Relaxed structures: Fm-3m Cs2ZrCl6(100) on I-4 Cu2ZnSnS4(100)

2 cells of Cs2ZrCl6(100) on 2 of Cu2ZnSnS4(100), with [010] along [001]; the film is strained by +4.6% and +4.4% in the plane and −4.5% along its normal. The learned potential PET-MAD placed the film on the substrate, for up to three pairs of terminations. DFT then relaxed up to 6 Å on each side of the interface, with the rest of the substrate held and the rest of the film rigid, and the same atoms of each slab alone.

The interface (48 Cl, 16 Cs, 36 Cu, 72 S, 18 Sn, 18 Zn and 8 Zr atoms), relaxed in r2SCAN+rVV10:
216
Lattice="0 10.7689 0 -10.7916 0 0 0 0 60.48" pbc="T T F"
S -6.854 6.584 6.937
S -1.458 6.584 6.937
S -9.363 9.623 6.873
S -3.967 9.623 6.873
Sn -8.13 8.156 8.186
Sn -2.735 8.156 8.186
Zn -5.644 5.97 8.637
Zn -0.248 5.97 8.637
Cu -10.537 10.191 8.579
Cu -5.141 10.191 8.579
Cu -8.105 2.675 9.404
Cu -2.709 2.675 9.404
S -9.551 1.166 9.73
S -4.156 1.166 9.73
S -6.653 4.163 9.783
S -1.258 4.163 9.783
S -9.369 6.748 9.88
S -3.973 6.748 9.88
S -6.733 9.38 9.861
S -1.338 9.38 9.861
Cu -10.773 8.05 11.141
Cu -5.377 8.05 11.141
Sn -10.763 2.676 11.246
Sn -5.367 2.676 11.246
Cu -8.063 5.372 11.157
Cu -2.667 5.372 11.157
Zn -8.083 10.719 11.155
Zn -2.687 10.719 11.155
S -6.69 6.687 12.457
S -1.294 6.687 12.457
S -9.53 9.462 12.495
S -4.134 9.462 12.495
S -6.816 1.28 12.62
S -1.42 1.28 12.62
S -9.329 4.11 12.591
S -3.933 4.11 12.591
Cu -5.396 0 13.884
Cu 0 0 13.884
Cu -8.094 2.692 13.884
Cu -2.698 2.692 13.884
Zn -5.396 5.385 13.884
Zn 0 5.385 13.884
Sn -8.094 8.077 13.884
Sn -2.698 8.077 13.884
S -9.399 1.3 15.154
S -4.003 1.3 15.154
S -6.823 4.085 15.189
S -1.428 4.085 15.189
S -9.486 6.684 15.311
S -4.091 6.684 15.311
S -6.666 9.469 15.276
S -1.27 9.469 15.276
Zn -8.094 0 16.581
Zn -2.698 0 16.581
Sn -5.396 2.692 16.581
Sn 0 2.692 16.581
Cu -8.094 5.385 16.581
Cu -2.698 5.385 16.581
Cu -5.396 8.077 16.581
Cu 0 8.077 16.581
S -6.701 6.684 17.852
S -1.305 6.684 17.852
S -9.521 9.469 17.887
S -4.125 9.469 17.887
S -6.789 1.3 18.009
S -1.393 1.3 18.009
S -9.364 4.085 17.974
S -3.968 4.085 17.974
Cu -5.396 0 19.279
Cu 0 0 19.279
Cu -8.094 2.692 19.279
Cu -2.698 2.692 19.279
Zn -5.396 5.385 19.279
Zn 0 5.385 19.279
Sn -8.094 8.077 19.279
Sn -2.698 8.077 19.279
S -9.399 1.3 20.55
S -4.003 1.3 20.55
S -6.823 4.085 20.584
S -1.428 4.085 20.584
S -9.486 6.684 20.707
S -4.091 6.684 20.707
S -6.666 9.469 20.672
S -1.27 9.469 20.672
Zn -8.094 0 21.977
Zn -2.698 0 21.977
Sn -5.396 2.692 21.977
Sn 0 2.692 21.977
Cu -8.094 5.385 21.977
Cu -2.698 5.385 21.977
Cu -5.396 8.077 21.977
Cu 0 8.077 21.977
S -6.701 6.684 23.248
S -1.305 6.684 23.248
S -9.521 9.469 23.282
S -4.125 9.469 23.282
S -6.789 1.3 23.405
S -1.393 1.3 23.405
S -9.364 4.085 23.37
S -3.968 4.085 23.37
Cu -5.396 0 24.675
Cu 0 0 24.675
Cu -8.094 2.692 24.675
Cu -2.698 2.692 24.675
Zn -5.396 5.385 24.675
Zn 0 5.385 24.675
Sn -8.094 8.077 24.675
Sn -2.698 8.077 24.675
S -3.97 1.282 25.947
S -9.359 1.271 25.953
S -6.863 4.119 25.974
S -1.466 4.109 25.962
S -9.49 6.683 26.105
S -4.122 6.693 26.103
S -6.652 9.455 26.073
S -1.257 9.468 26.066
Sn -5.432 2.675 27.305
Sn -0.053 2.65 27.296
Cu -2.775 5.335 27.378
Cu -8.127 5.368 27.424
Cu -5.445 8.037 27.446
Cu -10.79 8.071 27.411
Zn -8.084 10.714 27.431
Zn -2.701 10.724 27.416
S -1.426 6.733 28.592
S -6.833 6.744 28.736
S -9.433 9.368 28.715
S -4.04 9.353 28.687
S -6.608 1.171 28.849
S -9.542 4.127 28.766
S -4.155 4.156 28.79
S -1.249 1.179 28.859
Cu -8.067 2.67 29.179
Cu -2.686 2.694 29.223
Zn -10.545 5.963 29.824
Zn -5.146 5.968 29.96
Cu -5.622 10.149 29.955
Cu -0.237 10.213 29.953
Sn -2.59 8.126 30.317
Sn -8.061 8.165 30.436
S -9.471 6.641 31.593
S -3.868 6.593 31.609
S -1.437 9.644 31.655
S -6.883 9.764 31.659
Cl -1.175 1.635 33.718
Cl -6.711 6.613 33.847
Cs -4.122 9.405 34.132
Cs -9.344 4.074 34.205
Cl -1.317 9.732 36.116
Cl -3.777 1.429 36.152
Zr -1.298 1.437 36.202
Cl -9.605 1.413 36.317
Cl -1.264 3.918 36.338
Cl -9.201 6.729 36.342
Zr -6.719 6.736 36.344
Cl -4.238 6.775 36.336
Cl -6.74 9.217 36.285
Cl -6.729 4.253 36.412
Cl -6.704 1.375 38.748
Cl -1.362 1.356 38.667
Cs -3.989 4.058 38.709
Cl -1.321 6.791 38.748
Cs -9.446 9.475 38.681
Cs -9.424 4.069 38.821
Cl -6.711 6.785 38.79
Cs -3.998 9.494 38.757
Cl -9.205 1.373 41.209
Zr -6.714 1.388 41.208
Cl -4.224 1.406 41.208
Cl -6.726 3.879 41.207
Cl -1.299 4.284 41.207
Cl -9.62 6.79 41.208
Cl -3.809 6.757 41.209
Zr -1.319 6.773 41.208
Cl -1.331 9.263 41.207
Cl -6.695 9.668 41.207
Cl -6.713 1.39 43.666
Cl -1.317 1.39 43.679
Cs -9.413 4.082 43.671
Cs -4.017 4.084 43.672
Cl -6.713 6.775 43.679
Cl -1.317 6.775 43.666
Cs -9.412 9.468 43.672
Cs -4.017 9.467 43.671
Cl -9.62 1.406 46.137
Cl -3.809 1.373 46.138
Zr -1.319 1.388 46.137
Cl -1.331 3.879 46.136
Cl -6.695 4.284 46.136
Cl -9.205 6.757 46.138
Zr -6.714 6.773 46.137
Cl -4.224 6.79 46.137
Cl -6.726 9.263 46.136
Cl -1.299 9.668 46.136
Cl -6.709 1.389 48.619
Cl -1.322 1.386 48.597
Cs -9.409 4.087 48.647
Cs -4.018 4.081 48.553
Cl -6.717 6.77 48.597
Cl -1.313 6.774 48.619
Cs -9.414 9.465 48.553
Cs -4.013 9.471 48.647
Cl -9.194 1.372 51.059
Zr -6.713 1.387 51.076
Cl -4.234 1.4 51.072
Cl -6.696 3.868 51.067
Cl -1.336 4.291 51.064
Cl -9.63 6.785 51.072
Cl -3.799 6.757 51.059
Zr -1.317 6.771 51.076
Cl -1.3 9.253 51.067
Cl -6.731 9.676 51.064
Cs -4.015 4.084 53.227
Cs -9.411 9.469 53.227
Cl -6.724 1.385 53.562
Cl -1.329 6.769 53.562

The strained slab of Fm-3m Cs2ZrCl6(100) alone (48 Cl, 16 Cs and 8 Zr atoms), relaxed in r2SCAN+rVV10:
72
Lattice="0 10.7689 0 -10.7916 0 0 0 0 33.6" pbc="T T F"
Cl -1.326 1.383 6.911
Cl -6.722 6.768 6.911
Cs -9.412 4.081 7.245
Cs -4.016 9.465 7.245
Cl -9.63 1.398 9.402
Cl -3.799 1.371 9.411
Zr -1.318 1.385 9.397
Cl -1.301 3.866 9.404
Cl -6.733 4.289 9.409
Cl -9.195 6.755 9.411
Zr -6.713 6.77 9.397
Cl -4.234 6.782 9.402
Cl -6.697 9.251 9.404
Cl -1.337 9.674 9.409
Cs -4.017 4.083 11.824
Cs -9.412 9.468 11.824
Cl -6.717 1.384 11.876
Cl -1.316 1.388 11.854
Cs -9.413 4.081 11.916
Cl -6.712 6.772 11.854
Cl -1.321 6.768 11.876
Cs -4.017 9.466 11.916
Cl -9.205 1.371 14.336
Zr -6.715 1.387 14.335
Cl -4.224 1.404 14.336
Cl -6.727 3.877 14.335
Cl -1.3 4.282 14.335
Cl -9.62 6.789 14.336
Cl -3.809 6.755 14.336
Zr -1.319 6.771 14.335
Cl -1.331 9.261 14.335
Cl -6.695 9.666 14.335
Cl -6.713 1.389 16.793
Cl -1.317 1.389 16.807
Cs -9.413 4.081 16.798
Cs -4.017 4.082 16.799
Cl -6.713 6.773 16.807
Cl -1.318 6.773 16.793
Cs -9.413 9.466 16.799
Cs -4.017 9.465 16.798
Cl -9.62 1.404 19.264
Cl -3.809 1.371 19.265
Zr -1.319 1.387 19.264
Cl -1.331 3.877 19.264
Cl -6.695 4.282 19.264
Cl -9.205 6.755 19.265
Zr -6.715 6.771 19.264
Cl -4.224 6.789 19.264
Cl -6.727 9.261 19.264
Cl -1.3 9.666 19.264
Cl -6.709 1.388 21.746
Cl -1.322 1.384 21.724
Cs -4.019 4.079 21.68
Cl -6.718 6.768 21.724
Cl -1.313 6.772 21.746
Cs -9.414 9.463 21.68
Cs -9.409 4.085 21.774
Cs -4.013 9.47 21.774
Cl -9.195 1.371 24.186
Zr -6.713 1.385 24.203
Cl -4.234 1.399 24.2
Cl -6.696 3.867 24.195
Cl -1.336 4.29 24.191
Cl -9.63 6.783 24.2
Cl -3.799 6.755 24.186
Zr -1.317 6.77 24.203
Cl -1.301 9.251 24.195
Cl -6.732 9.674 24.191
Cs -4.016 4.083 26.354
Cs -9.411 9.467 26.354
Cl -6.725 1.383 26.689
Cl -1.329 6.768 26.689

The interface (48 Cl, 16 Cs, 36 Cu, 72 S, 18 Sn, 18 Zn and 8 Zr atoms), relaxed in r2SCAN+rVV10:
216
Lattice="0 10.7689 0 -10.7916 0 0 0 0 60.48" pbc="T T F"
S -8.949 4.797 7.502
S -3.553 4.797 7.502
S -7.422 6.274 7.605
S -2.027 6.274 7.605
Sn -8.668 8.341 8.716
Sn -3.272 8.341 8.716
Zn -5.405 5.524 8.891
Zn -0.009 5.524 8.891
Cu -8.528 3.329 9.091
Cu -3.132 3.329 9.091
Cu -10.445 10.395 9.481
Cu -5.049 10.395 9.481
S -9.293 1.409 10.024
S -3.897 1.409 10.024
S -6.723 4.079 10.177
S -1.327 4.079 10.177
S -6.783 9.297 10.189
S -1.387 9.297 10.189
S -9.54 6.74 10.4
S -4.144 6.74 10.4
Cu -8.086 5.37 11.495
Cu -2.69 5.37 11.495
Zn -8.018 10.751 11.487
Zn -2.622 10.751 11.487
Sn -10.755 2.68 11.579
Sn -5.36 2.68 11.579
Cu -5.447 8.118 11.642
Cu -0.051 8.118 11.642
S -6.726 6.667 12.846
S -1.33 6.667 12.846
S -9.498 9.521 12.857
S -4.102 9.521 12.857
S -6.78 1.289 12.972
S -1.385 1.289 12.972
S -9.333 4.083 12.955
S -3.938 4.083 12.955
Cu -5.396 0 14.252
Cu 0 0 14.252
Cu -8.094 2.692 14.252
Cu -2.698 2.692 14.252
Zn -5.396 5.385 14.252
Zn 0 5.385 14.252
Sn -8.094 8.077 14.252
Sn -2.698 8.077 14.252
S -9.399 1.3 15.522
S -4.003 1.3 15.522
S -6.823 4.085 15.557
S -1.428 4.085 15.557
S -6.666 9.469 15.645
S -1.27 9.469 15.645
S -9.486 6.684 15.679
S -4.091 6.684 15.679
Zn -8.094 0 16.95
Zn -2.698 0 16.95
Sn -5.396 2.692 16.95
Sn 0 2.692 16.95
Cu -8.094 5.385 16.95
Cu -2.698 5.385 16.95
Cu -5.396 8.077 16.95
Cu 0 8.077 16.95
S -6.701 6.684 18.22
S -1.305 6.684 18.22
S -9.364 4.085 18.342
S -3.968 4.085 18.342
S -9.521 9.469 18.255
S -4.125 9.469 18.255
S -6.789 1.3 18.377
S -1.393 1.3 18.377
Cu -5.396 0 19.648
Cu 0 0 19.648
Cu -8.094 2.692 19.648
Cu -2.698 2.692 19.648
Zn -5.396 5.385 19.648
Zn 0 5.385 19.648
Sn -8.094 8.077 19.648
Sn -2.698 8.077 19.648
S -9.399 1.3 20.918
S -4.003 1.3 20.918
S -6.823 4.085 20.953
S -1.428 4.085 20.953
S -6.666 9.469 21.04
S -1.27 9.469 21.04
S -9.486 6.684 21.075
S -4.091 6.684 21.075
Zn -8.094 0 22.345
Zn -2.698 0 22.345
Sn -5.396 2.692 22.345
Sn 0 2.692 22.345
Cu -8.094 5.385 22.345
Cu -2.698 5.385 22.345
Cu -5.396 8.077 22.345
Cu 0 8.077 22.345
S -6.701 6.684 23.616
S -1.305 6.684 23.616
S -9.364 4.085 23.738
S -3.968 4.085 23.738
S -9.521 9.469 23.651
S -4.125 9.469 23.651
S -6.789 1.3 23.773
S -1.393 1.3 23.773
Cu -5.396 0 25.043
Cu 0 0 25.043
Cu -8.094 2.692 25.043
Cu -2.698 2.692 25.043
Zn -5.396 5.385 25.043
Zn 0 5.385 25.043
Sn -8.094 8.077 25.043
Sn -2.698 8.077 25.043
S -4.014 1.29 26.314
S -9.45 1.353 26.291
S -1.407 4.056 26.332
S -6.837 4.086 26.365
S -6.65 9.453 26.437
S -1.325 9.537 26.426
S -9.41 6.63 26.466
S -4.149 6.737 26.452
Cu -2.736 5.408 27.622
Cu -10.754 8.118 27.59
Zn -8.166 0.004 27.659
Sn -10.787 2.713 27.827
Sn -5.402 2.678 27.755
Zn -2.847 10.737 27.839
Cu -8.026 5.396 27.897
Cu -5.44 8.053 27.874
S -1.271 6.702 28.722
S -9.439 9.378 28.908
S -3.954 4.123 29.007
S -6.879 1.28 29.15
S -6.634 6.647 29.188
S -4.058 9.325 29.19
S -1.526 1.391 29.268
S -9.353 4.1 29.268
Cu -0.335 10.41 29.776
Cu -5.999 10.134 29.862
Cu -7.58 3.183 30.246
Cu -2.302 3.253 30.239
Zn -10.76 5.697 30.359
Sn -1.976 8.313 30.486
Zn -5.239 5.381 30.628
Sn -7.795 8.358 30.699
S -1.76 4.779 31.706
S -3.224 6.312 31.7
S -9.688 7.189 31.696
S -6.233 3.74 31.791
Cl -6.22 7.412 33.046
Cl -0.969 1.711 33.128
Cs -3.883 10.209 33.411
Cs -9.093 4.396 33.615
Cl -8.826 7.275 35.539
Zr -1.055 1.815 35.639
Cl -3.536 1.916 35.632
Cl -1.018 4.292 35.633
Cl -6.313 4.875 35.576
Zr -6.366 7.335 35.632
Cl -3.9 7.429 35.612
Cl -6.443 9.816 35.627
Cl -1.167 10.113 35.648
Cl -9.368 1.772 35.72
Cs -3.697 4.602 38.014
Cs -9.151 9.926 38.039
Cl -1.074 1.829 38.094
Cl -6.427 1.908 38.075
Cs -9.116 4.578 38.096
Cl -6.394 7.315 38.065
Cl -1.017 7.264 38.074
Cs -3.737 9.999 38.133
Cl -8.917 1.877 40.536
Zr -6.426 1.893 40.535
Cl -3.936 1.91 40.535
Cl -6.438 4.383 40.534
Cl -1.011 4.788 40.534
Cl -9.332 7.295 40.535
Cl -3.521 7.261 40.536
Zr -1.03 7.277 40.535
Cl -1.043 9.768 40.534
Cl -6.407 10.172 40.534
Cl -6.425 1.895 42.993
Cl -1.029 1.895 43.006
Cs -9.125 4.587 42.998
Cs -3.729 4.588 42.999
Cl -6.425 7.279 43.006
Cl -1.029 7.279 42.993
Cs -9.125 9.972 42.999
Cs -3.729 9.971 42.998
Cl -9.332 1.91 45.464
Cl -3.521 1.877 45.465
Zr -1.03 1.893 45.464
Cl -1.043 4.383 45.463
Cl -6.407 4.788 45.463
Cl -8.917 7.261 45.465
Zr -6.426 7.277 45.464
Cl -3.936 7.295 45.464
Cl -6.438 9.768 45.463
Cl -1.011 10.172 45.463
Cl -6.421 1.894 47.945
Cl -1.034 1.89 47.923
Cs -3.73 4.585 47.88
Cl -6.429 7.274 47.923
Cl -1.025 7.278 47.945
Cs -9.126 9.969 47.88
Cs -9.12 4.591 47.974
Cs -3.725 9.976 47.974
Cl -8.906 1.877 50.385
Zr -6.425 1.891 50.402
Cl -3.946 1.905 50.399
Cl -6.408 4.373 50.394
Cl -1.048 4.796 50.391
Cl -9.342 7.289 50.399
Cl -3.51 7.261 50.385
Zr -1.029 7.276 50.402
Cl -1.012 9.757 50.394
Cl -6.443 10.18 50.391
Cs -3.727 4.589 52.554
Cs -9.123 9.973 52.554
Cl -6.436 1.889 52.889
Cl -1.041 7.274 52.889
